Relaxed structures from a DFT study of (2,4-dimethylpentadienyl)(ethylcyclopentadienyl)ruthenium adsorbed on dried amorphous SiO2, with strained, exposed Si and 1.4 free OH per nm²

They can include metastable forms and reference structures, such as a clean host or a free molecule. Learned potentials proposed many of the starting structures, and made any amorphous part.

A slab (C14H28O58RuSi29), relaxed in r2SCAN+rVV10 with the first 34 atoms held:
130
Lattice="12.0481 0 0 -0.1842 12.0409 0 0 0 34" pbc="T T F"
H 6.495 8.504 5
H 1.397 2.37 5.221
H 5.891 4.253 5.189
H 11.44 11.547 5.236
O 0.269 11.591 5.618
O 0.771 2.226 5.933
O 8.161 3.645 6.092
H 10.633 4.226 6.212
Si 6.606 3.958 6.436
Si 6.571 8.685 6.449
Si 0.771 0.764 6.654
O 7.192 10.182 6.744
H 2.94 4.14 6.884
Si 9.444 3.98 7.027
O 5.941 2.668 7.147
O 7.549 7.546 7.092
O 5.076 8.57 7.086
O 2.237 0.405 7.21
O 6.488 5.182 7.481
O 9.145 0.083 7.704
O 11.695 0.874 7.784
O 9.067 5.368 7.81
O 3.884 10.753 7.875
O 9.703 2.679 7.951
Si 7.654 6.183 7.968
Si 7.948 10.878 8
Si 3.326 0.06 8.346
Si 10.2 1.178 8.301
Si 4.285 9.267 8.312
O 8.806 9.659 8.647
O 2.967 8.441 8.835
O 6.863 11.426 9.101
O 5.329 9.28 9.562
O 2.308 11.819 9.685
Si 3.005 4.273 8.362
O 3.086 5.869 8.527
Si 5.364 2.49 8.63
O 4.487 1.138 8.657
O 4.367 3.688 9.021
O 1.777 3.606 9.212
O 6.692 2.594 9.537
O 7.368 6.424 9.542
Si 2.874 7.033 9.595
O 10.403 1.047 9.884
Si 9.165 9.515 10.244
O 1.419 6.779 10.271
O 10.655 10.044 10.543
O 9.194 3.192 10.727
O 4.106 7.117 10.661
Si 7.115 11.611 10.693
Si 7.709 2.535 10.771
Si 1.368 3.275 10.759
O 9.021 7.993 10.77
O 11.817 3.088 10.86
O 8.065 0.964 10.986
Si 10.477 2.195 11.029
Si 7.731 7.038 10.989
Si 5.044 8.425 10.95
O 8.066 10.373 11.077
Si 2.031 0.264 11.164
O 2.099 1.901 11.259
O 6.452 7.893 11.533
O 0.329 11.847 11.465
O 1.77 4.587 11.677
Si 1.207 6.126 11.74
O 5.836 11.78 11.684
Si 11.331 10.669 11.888
O 6.939 3.142 12.033
O 4.286 9.353 12.027
O 8.047 5.913 12.106
O 11.726 6.087 12.302
O 2.821 11.616 12.274
O 10.438 1.474 12.453
O 0.245 9.481 12.485
O 1.947 7.239 12.698
O 10.15 11.134 12.887
Si 3.608 10.416 13.037
Si 6.285 0.04 13.305
Si 9.441 0.495 13.436
Si 1.195 8.531 13.375
O 7.695 11.708 13.528
Si 7.321 2.764 13.567
Si 8.213 5.734 13.715
O 6.13 1.601 13.855
O 8.665 1.987 13.897
Si 11.389 6.301 13.893
O 2.45 9.522 13.878
O 4.843 11.139 13.899
O 9.789 6.037 14.096
H 0.834 0.425 14.216
O 7.582 4.283 14.196
H 6.563 7.147 14.203
O 0.068 7.734 14.338
O 7.432 6.906 14.532
H 11.832 4.302 14.722
O 0.11 5.2 14.821
C 10.265 0.454 15.218
H 8.421 10.499 15.175
C 0.711 0.221 15.286
H 10.529 1.498 15.391
C 11.231 11.633 15.499
H 1.347 11.618 15.599
H 9.289 0.225 15.78
H 0.786 1.183 15.799
C 11.179 10.259 15.835
H 0.092 9.802 16.047
C 8.733 10.002 16.085
C 10.039 9.491 16.225
H 9.992 7.366 16.267
H 7.946 9.44 16.577
C 10.261 8.187 16.936
H 11.296 8.053 17.251
Ru 9.943 11.417 17.268
H 9.605 8.112 17.805
H 1.279 11.102 17.955
H 0.731 1.495 18.22
H 10.107 2.078 18.38
H 7.893 0.557 18.706
C 10.092 1.042 18.692
H 2.649 0.064 18.792
C 8.913 0.232 18.838
C 1.461 11.686 18.858
C 11.241 0.266 19
C 0.608 0.749 19.009
C 9.164 10.97 19.225
C 10.592 10.983 19.298
H 8.528 10.117 19.408
H 11.214 10.138 19.55
H 1.442 11.004 19.71
H 0.779 1.283 19.952

A slab (C14H28O58RuSi29), relaxed in r2SCAN+rVV10 with the first 34 atoms held:
130
Lattice="12.0481 0 0 -0.1842 12.0409 0 0 0 34" pbc="T T F"
H 6.495 8.504 5
H 1.397 2.37 5.221
H 5.891 4.253 5.189
H 11.44 11.547 5.236
O 0.269 11.591 5.618
O 0.771 2.226 5.933
O 8.161 3.645 6.092
H 10.633 4.226 6.212
Si 6.606 3.958 6.436
Si 6.571 8.685 6.449
Si 0.771 0.764 6.654
O 7.192 10.182 6.744
H 2.94 4.14 6.884
Si 9.444 3.98 7.027
O 5.941 2.668 7.147
O 7.549 7.546 7.092
O 5.076 8.57 7.086
O 2.237 0.405 7.21
O 6.488 5.182 7.481
O 9.145 0.083 7.704
O 11.695 0.874 7.784
O 9.067 5.368 7.81
O 3.884 10.753 7.875
O 9.703 2.679 7.951
Si 7.654 6.183 7.968
Si 7.948 10.878 8
Si 3.326 0.06 8.346
Si 10.2 1.178 8.301
Si 4.285 9.267 8.312
O 8.806 9.659 8.647
O 2.967 8.441 8.835
O 6.863 11.426 9.101
O 5.329 9.28 9.562
O 2.308 11.819 9.685
Si 2.983 4.292 8.354
O 3.079 5.885 8.515
Si 5.343 2.504 8.634
O 4.485 1.141 8.652
O 4.336 3.695 9.008
O 1.749 3.637 9.205
O 7.384 6.407 9.546
O 6.595 2.643 9.647
Si 2.869 7.038 9.599
O 10.47 1.077 9.869
O 1.413 6.784 10.265
Si 9.11 9.52 10.279
O 9.172 3.244 10.548
O 4.097 7.121 10.665
O 10.528 10.151 10.738
Si 7.073 11.621 10.682
Si 7.736 2.514 10.758
Si 1.374 3.317 10.762
O 9.01 7.989 10.781
O 8.121 0.936 10.853
Si 10.46 2.296 10.923
O 11.814 3.159 10.885
Si 7.729 7.006 11.01
Si 5.05 8.42 10.955
O 7.958 10.338 11.085
Si 2.032 0.283 11.166
O 2.087 1.925 11.235
O 6.451 7.872 11.519
O 0.322 11.884 11.508
O 5.798 11.927 11.649
O 1.798 4.62 11.676
Si 1.226 6.162 11.755
O 4.311 9.386 12.013
Si 11.338 10.738 12.023
O 8.043 5.87 12.119
O 7.214 2.955 12.195
O 10.219 1.59 12.338
O 11.76 6.111 12.334
O 2.832 11.637 12.26
O 0.205 9.527 12.596
O 1.963 7.309 12.667
Si 3.614 10.431 13.03
Si 9.338 0.515 13.229
O 10.263 11.325 13.151
Si 6.267 0.076 13.283
O 7.7 11.716 13.316
Si 1.214 8.556 13.427
H 4.744 5.85 13.615
Si 8.239 5.715 13.742
Si 7.551 2.647 13.755
H 5.017 4.08 13.86
Si 11.386 6.336 13.921
O 2.467 9.56 13.874
O 4.856 11.175 13.871
O 6.267 1.573 14.006
H 2.051 3.326 13.986
O 9.78 6.189 14.047
O 8.833 1.738 14.254
O 7.89 4.166 14.265
C 4.572 4.992 14.253
O 0.132 7.721 14.385
H 4.731 7.479 14.464
O 7.319 6.742 14.55
H 3.446 2.65 14.821
O -0.037 5.15 14.846
C 2.677 3.424 14.877
H 11.477 4.354 14.9
C 3.313 4.787 14.894
H 6.523 6.409 15.023
C 4.571 7.453 15.535
C 2.71 5.812 15.681
H 2.051 3.247 15.752
C 3.317 7.041 16.076
H 5.05 8.281 16.052
H 1.807 5.536 16.21
Ru 4.742 5.452 16.376
H 6.229 2.925 16.513
H 7.651 5.23 16.741
H 2.043 8.617 16.77
C 5.97 3.785 17.114
C 6.709 5.008 17.213
C 2.668 7.821 17.187
H 3.733 2.183 17.286
H 2.037 7.192 17.817
H 3.425 8.298 17.811
C 4.834 3.855 17.974
H 2.057 3.95 18.053
C 6.001 5.849 18.129
C 3.854 2.75 18.213
H 6.29 6.848 18.419
C 4.857 5.141 18.593
C 2.498 3.215 18.728
H 1.809 2.375 18.82
H 4.294 2.05 18.935
H 4.12 5.522 19.283
H 2.585 3.678 19.713

A slab (C14H28O58RuSi29), relaxed in r2SCAN+rVV10 with the first 34 atoms held:
130
Lattice="12.0481 0 0 -0.1842 12.0409 0 0 0 34" pbc="T T F"
H 6.495 8.504 5
H 1.397 2.37 5.221
H 5.891 4.253 5.189
H 11.44 11.547 5.236
O 0.269 11.591 5.618
O 0.771 2.226 5.933
O 8.161 3.645 6.092
H 10.633 4.226 6.212
Si 6.606 3.958 6.436
Si 6.571 8.685 6.449
Si 0.771 0.764 6.654
O 7.192 10.182 6.744
H 2.94 4.14 6.884
Si 9.444 3.98 7.027
O 5.941 2.668 7.147
O 7.549 7.546 7.092
O 5.076 8.57 7.086
O 2.237 0.405 7.21
O 6.488 5.182 7.481
O 9.145 0.083 7.704
O 11.695 0.874 7.784
O 9.067 5.368 7.81
O 3.884 10.753 7.875
O 9.703 2.679 7.951
Si 7.654 6.183 7.968
Si 7.948 10.878 8
Si 3.326 0.06 8.346
Si 10.2 1.178 8.301
Si 4.285 9.267 8.312
O 8.806 9.659 8.647
O 2.967 8.441 8.835
O 6.863 11.426 9.101
O 5.329 9.28 9.562
O 2.308 11.819 9.685
Si 2.979 4.292 8.356
O 3.064 5.884 8.526
Si 5.342 2.505 8.634
O 4.484 1.142 8.651
O 4.337 3.699 9.006
O 1.748 3.634 9.204
O 6.598 2.636 9.642
O 7.388 6.404 9.55
Si 2.861 7.042 9.605
O 10.455 1.07 9.87
O 1.403 6.807 10.277
Si 9.115 9.523 10.274
O 9.169 3.238 10.552
O 4.098 7.12 10.666
O 10.532 10.158 10.723
Si 7.069 11.617 10.682
Si 7.73 2.517 10.764
Si 1.368 3.319 10.763
O 9.015 7.993 10.782
O 8.106 0.936 10.88
Si 10.456 2.288 10.927
O 11.81 3.15 10.874
Si 7.739 7.006 11.01
Si 5.051 8.418 10.954
O 7.961 10.337 11.082
Si 2.03 0.292 11.164
O 2.093 1.932 11.233
O 6.456 7.871 11.525
O 0.314 11.908 11.497
O 5.789 11.902 11.644
O 1.777 4.631 11.67
Si 1.195 6.17 11.758
O 4.311 9.381 12.012
Si 11.34 10.751 12.008
O 8.064 5.888 12.136
O 7.2 2.983 12.189
O 10.22 1.574 12.336
O 11.734 6.127 12.342
O 2.825 11.634 12.257
O 0.231 9.55 12.557
O 1.946 7.295 12.693
Si 3.607 10.431 13.024
O 10.254 11.311 13.14
Si 9.327 0.506 13.222
Si 6.262 0.063 13.276
O 7.693 11.686 13.324
Si 1.199 8.57 13.421
Si 7.531 2.643 13.745
H 3.752 5.31 13.715
Si 8.276 5.683 13.752
O 2.472 9.552 13.871
O 4.855 11.157 13.87
O 6.257 1.56 13.974
Si 11.408 6.335 13.951
H 1.86 3.424 14.122
O 9.788 6.202 14.086
O 8.808 1.729 14.232
O 7.883 4.16 14.267
C 3.795 4.509 14.44
O 0.088 7.781 14.369
H 7.33 7.547 14.546
O 7.226 6.595 14.593
C 2.78 3.533 14.673
O -0.043 5.143 14.839
C 4.865 4.271 15.347
H 0.823 5.175 15.3
H 5.75 4.881 15.434
H 2.704 7.428 15.611
C 3.24 2.692 15.739
H 2.712 1.839 16.143
C 4.533 3.137 16.152
H 4.937 7.586 16.292
Ru 3.005 4.732 16.495
C 2.39 6.814 16.453
H 5.889 1.612 16.679
H 1.355 6.966 16.726
H 7.156 3.746 17.024
C 5.402 2.466 17.167
C 4.71 7.369 17.337
C 3.404 6.627 17.44
H 0.541 5.492 17.529
H 0.598 3.687 17.601
C 1.164 4.615 17.635
C 6.463 3.371 17.78
H 5.542 6.804 17.759
H 4.768 2.039 17.95
H 4.639 8.325 17.865
H 6.001 4.236 18.26
H 7.048 2.834 18.527
C 2.282 4.613 18.523
C 3.27 5.641 18.464
H 2.168 2.525 19
H 4.135 5.507 19.109
C 2.526 3.453 19.449
H 3.582 3.337 19.697
H 1.971 3.594 20.382

A slab (C14H28O58RuSi29), relaxed in r2SCAN+rVV10 with the first 34 atoms held:
130
Lattice="12.0481 0 0 -0.1842 12.0409 0 0 0 34" pbc="T T F"
H 6.495 8.504 5
H 1.397 2.37 5.221
H 5.891 4.253 5.189
H 11.44 11.547 5.236
O 0.269 11.591 5.618
O 0.771 2.226 5.933
O 8.161 3.645 6.092
H 10.633 4.226 6.212
Si 6.606 3.958 6.436
Si 6.571 8.685 6.449
Si 0.771 0.764 6.654
O 7.192 10.182 6.744
H 2.94 4.14 6.884
Si 9.444 3.98 7.027
O 5.941 2.668 7.147
O 7.549 7.546 7.092
O 5.076 8.57 7.086
O 2.237 0.405 7.21
O 6.488 5.182 7.481
O 9.145 0.083 7.704
O 11.695 0.874 7.784
O 9.067 5.368 7.81
O 3.884 10.753 7.875
O 9.703 2.679 7.951
Si 7.654 6.183 7.968
Si 7.948 10.878 8
Si 3.326 0.06 8.346
Si 10.2 1.178 8.301
Si 4.285 9.267 8.312
O 8.806 9.659 8.647
O 2.967 8.441 8.835
O 6.863 11.426 9.101
O 5.329 9.28 9.562
O 2.308 11.819 9.685
Si 2.979 4.276 8.361
O 3.066 5.871 8.529
Si 5.351 2.502 8.629
O 4.488 1.139 8.658
O 4.338 3.687 9.015
O 1.747 3.612 9.211
O 7.384 6.421 9.546
O 6.658 2.661 9.557
Si 2.87 7.036 9.6
O 10.423 1.049 9.879
O 1.417 6.788 10.282
Si 9.158 9.532 10.254
O 10.631 10.081 10.606
O 9.2 3.216 10.681
O 4.106 7.119 10.661
Si 7.112 11.634 10.686
Si 7.716 2.558 10.752
Si 1.362 3.276 10.765
O 9.024 8.008 10.78
O 8.068 0.988 10.905
O 11.815 3.079 10.902
Si 5.054 8.422 10.948
Si 10.458 2.201 11.016
Si 7.743 7.036 10.994
O 8.051 10.386 11.086
Si 2.039 0.268 11.168
O 2.11 1.905 11.249
O 6.46 7.888 11.526
O 0.337 11.86 11.502
O 1.778 4.589 11.675
O 5.827 11.836 11.664
Si 1.219 6.127 11.751
Si 11.342 10.685 11.944
O 4.317 9.365 12.025
O 7.01 3.126 12.067
O 8.071 5.918 12.115
O 11.745 6.088 12.329
O 2.841 11.622 12.268
O 10.34 1.467 12.425
O 0.26 9.482 12.509
O 1.972 7.239 12.7
Si 3.633 10.427 13.031
O 10.207 11.15 13.008
Si 6.289 0.087 13.281
Si 1.231 8.533 13.385
O 7.712 11.778 13.428
Si 9.454 0.509 13.513
Si 7.367 2.764 13.608
Si 8.231 5.745 13.729
O 6.15 1.627 13.881
Si 11.406 6.307 13.918
O 2.488 9.523 13.87
O 4.873 11.16 13.887
O 8.696 1.987 14.024
H 8.39 9.662 13.961
O 9.796 6.096 14.105
O 7.619 4.288 14.214
H 11.501 0.839 14.316
H 6.452 6.878 14.434
O 0.114 7.732 14.355
O 7.406 6.886 14.54
H 11.779 4.32 14.838
O 0.099 5.207 14.862
C 8.495 9.581 15.029
H 0.451 10.931 15.006
C 10.801 0.82 15.154
H 10.569 8.801 15.247
H 10.495 1.825 15.424
C 9.656 9.139 15.709
H 6.536 10.352 15.768
H 1.506 0.062 15.981
C 7.524 9.975 15.983
C 0.482 11.4 15.989
C 11.427 0.083 16.248
H 8.841 1.782 16.235
Ru 9.307 11.241 16.324
H 0.685 10.634 16.737
C 8.65 1.081 17.032
C 9.417 9.228 17.114
C 8.091 9.763 17.281
H 7.635 1.121 17.415
H 10.39 6.683 17.423
C 10.942 0.211 17.576
H 11.359 8.933 17.926
C 9.627 0.632 17.958
C 10.32 8.714 18.186
H 7.603 9.94 18.229
H 11.332 11.746 18.348
C 10.148 7.201 18.353
H 9.118 6.953 18.614
H 10.805 6.819 19.136
H 10.107 9.223 19.13
C 9.225 0.367 19.385
H 8.156 0.164 19.456
H 9.589 11.575 19.826
H 9.426 1.258 19.986
